Relaxed structures: Hf2NiGeSi

Films of Hf2NiGeSi with (010) faces were cut to different thicknesses. Each has the bulk's composition, and bare surfaces. Indices refer to the conventional cell of the ordered crystal (C2/m). The in-plane lattice was held at the bulk's, and all atoms relaxed.

Hf2NiGeSi (C2/m), relaxed in r2SCAN:
{"group": "C2/m", "cell": {"a": 9.729, "b": 3.879, "c": 9.518, "beta": 117.92}, "sites": [["Ge", "4i", 0.0251, 0.5, 0.3793], ["Hf", "4i", 0.0011, 0, 0.1708], ["Hf", "4i", 0.1883, 0, 0.6069], ["Ni", "4i", 0.2221, 0.5, 0.855], ["Si", "4i", 0.1458, 0.5, 0.0635]]}

The (010) surface of Hf2NiGeSi (C2/m), 3.9 Å film, relaxed in r2SCAN:
20
Lattice="9.5185 -0.007 0 -4.5495 8.5979 0 0 0 14.9309" pbc="T T F"
Ge 3.519 0.253 6.151
Ge 1.45 8.338 6.151
Si -0.086 1.717 6.253
Si 5.055 6.874 6.253
Ni 7.106 1.998 6.406
Ni -2.137 6.593 6.406
Hf 2.272 2.755 6.825
Hf 2.697 5.836 6.825
Hf -0.785 4.276 7.113
Hf 5.754 4.315 7.113
Hf 8.029 0.016 7.818
Hf -3.06 8.575 7.818
Hf 4.972 1.537 8.106
Hf -0.003 7.054 8.106
Ni 0.138 2.294 8.525
Ni 4.831 6.297 8.525
Si 7.329 2.575 8.678
Si -2.36 6.016 8.678
Ge 3.725 4.039 8.78
Ge 1.244 4.552 8.78

The (010) surface of Hf2NiGeSi (C2/m), 3.9 Å film, relaxed in PBEsol:
20
Lattice="9.4612 -0.0001 0 -4.516 8.5608 0 0 0 14.9309" pbc="T T F"
Ge 3.472 0.249 6.16
Ge 1.473 8.312 6.16
Si -0.084 1.652 6.273
Si 5.029 6.909 6.273
Ni 7.061 1.988 6.413
Ni -2.116 6.573 6.413
Hf 2.259 2.738 6.859
Hf 2.686 5.822 6.859
Hf -0.769 4.261 7.039
Hf 5.714 4.3 7.039
Hf 7.972 0.02 7.892
Hf -3.027 8.541 7.892
Hf 4.944 1.542 8.072
Hf 0.001 7.019 8.072
Ni 0.142 2.292 8.518
Ni 4.803 6.268 8.518
Si 7.287 2.629 8.658
Si -2.342 5.932 8.658
Ge 3.731 4.032 8.771
Ge 1.214 4.529 8.771

The (010) surface of Hf2NiGeSi (C2/m), 5.8 Å film, relaxed in r2SCAN:
30
Lattice="9.5185 -0.007 0 -4.5495 8.5979 0 0 0 16.8619" pbc="T T F"
Si -0.133 1.301 6.313
Si 5.102 7.29 6.313
Ge 3.503 0.133 6.409
Ge 1.466 8.458 6.409
Hf -0.702 4.122 6.55
Hf 5.671 4.469 6.55
Ni 7.143 1.982 6.55
Ni -2.174 6.609 6.55
Hf 2.229 2.632 6.689
Hf 2.74 5.959 6.689
Hf 7.895 0.039 8.431
Hf 4.88 1.57 8.431
Ni 0.108 2.315 8.431
Si 7.188 3.055 8.431
Ge 3.794 4.047 8.431
Ge 1.175 4.544 8.431
Si -2.219 5.536 8.431
Ni 4.861 6.276 8.431
Hf 0.089 7.021 8.431
Hf -2.927 8.552 8.431
Hf 2.229 2.632 10.172
Hf 2.74 5.959 10.172
Ni 7.143 1.982 10.312
Hf -0.702 4.122 10.312
Hf 5.671 4.469 10.312
Ni -2.174 6.609 10.312
Ge 3.503 0.133 10.453
Si -0.133 1.301 10.549
Si 5.102 7.29 10.549
Ge 1.466 8.458 10.453

The (010) surface of Hf2NiGeSi (C2/m), 5.8 Å film, relaxed in PBEsol:
30
Lattice="9.4612 -0.0001 0 -4.516 8.5608 0 0 0 16.8619" pbc="T T F"
Si -0.134 1.299 6.324
Si 5.079 7.261 6.324
Ge 3.471 0.137 6.419
Ge 1.474 8.424 6.419
Ni 7.086 1.983 6.541
Ni -2.14 6.577 6.541
Hf -0.697 4.124 6.554
Hf 5.642 4.437 6.554
Hf 2.225 2.622 6.709
Hf 2.721 5.939 6.709
Hf 7.856 0.035 8.431
Hf 4.845 1.572 8.431
Ni 0.097 2.308 8.431
Si 7.153 3.041 8.431
Ge 3.774 4.046 8.431
Ge 1.171 4.515 8.431
Si -2.208 5.519 8.431
Ni 4.848 6.253 8.431
Hf 0.1 6.989 8.431
Hf -2.911 8.526 8.431
Hf 2.225 2.622 10.153
Hf 2.721 5.939 10.153
Ni 7.086 1.983 10.321
Hf -0.697 4.124 10.308
Hf 5.642 4.437 10.308
Ni -2.14 6.577 10.321
Ge 3.471 0.137 10.443
Ge 1.474 8.424 10.443
Si -0.134 1.299 10.538
Si 5.079 7.261 10.538

The (010) surface of Hf2NiGeSi (C2/m), 7.7 Å film, relaxed in r2SCAN:
40
Lattice="9.5185 -0.007 0 -4.5495 8.5979 0 0 0 18.7928" pbc="T T F"
Ge 3.5 0.145 6.345
Si -0.104 1.403 6.338
Si 5.073 7.188 6.338
Ge 1.469 8.446 6.345
Ni 7.151 2.006 6.53
Ni -2.182 6.585 6.53
Hf -0.676 4.208 6.558
Hf 5.645 4.383 6.558
Hf 2.27 2.675 6.704
Hf 2.699 5.916 6.704
Hf 1.596 -0.001 8.308
Hf 7.922 -0.006 8.308
Hf 4.919 1.592 8.367
Hf 0.05 6.999 8.367
Ni 0.06 2.404 8.47
Si 7.251 3.067 8.454
Ge 3.778 4.072 8.503
Ge 1.191 4.518 8.503
Si -2.282 5.524 8.454
Ni 4.909 6.187 8.47
Ge 3.465 0.22 10.29
Si -0.008 1.225 10.339
Ni 7.184 1.888 10.323
Ni -2.215 6.703 10.323
Si 4.977 7.366 10.339
Ge 1.503 8.371 10.29
Hf 2.324 2.7 10.426
Hf 2.645 5.891 10.426
Hf -0.679 4.298 10.485
Hf 5.648 4.293 10.485
Hf 4.974 1.617 12.088
Hf -0.005 6.974 12.088
Hf 7.919 0.084 12.235
Hf -2.95 8.507 12.235
Ni 0.092 2.286 12.263
Ni 4.877 6.305 12.263
Ge 3.743 4.147 12.447
Ge 1.226 4.444 12.447
Si 7.348 2.889 12.455
Si -2.379 5.702 12.455

The (010) surface of Hf2NiGeSi (C2/m), 7.7 Å film, relaxed in PBEsol:
40
Lattice="9.4612 -0.0001 0 -4.516 8.5608 0 0 0 18.7928" pbc="T T F"
Ge 3.464 0.155 6.347
Ge 1.482 8.406 6.347
Si -0.103 1.393 6.352
Si 5.049 7.168 6.352
Ni 7.098 1.999 6.526
Ni -2.153 6.561 6.526
Hf -0.661 4.211 6.575
Hf 5.606 4.35 6.575
Hf 2.263 2.671 6.736
Hf 2.682 5.89 6.736
Hf 1.582 0.002 8.314
Hf 3.363 8.559 8.314
Hf 4.893 1.59 8.351
Hf 0.052 6.971 8.351
Ni 0.075 2.398 8.47
Si 7.217 3.054 8.454
Ge 3.758 4.054 8.525
Ge 1.187 4.507 8.525
Si -2.272 5.507 8.454
Ni 4.87 6.162 8.47
Ge 3.445 0.226 10.268
Si -0.014 1.226 10.339
Ni 7.128 1.882 10.323
Ni -2.182 6.679 10.323
Si 4.959 7.334 10.339
Ge 1.5 8.334 10.268
Hf 2.31 2.69 10.442
Hf 2.635 5.87 10.442
Hf -0.676 4.282 10.479
Hf 5.621 4.279 10.479
Hf 4.94 1.61 12.057
Hf 0.005 6.951 12.057
Hf 7.864 0.07 12.218
Hf -2.919 8.491 12.218
Ni 0.105 2.281 12.267
Ni 4.84 6.28 12.267
Si 7.307 2.887 12.441
Ge 3.74 4.126 12.446
Ge 1.206 4.435 12.446
Si -2.361 5.673 12.441
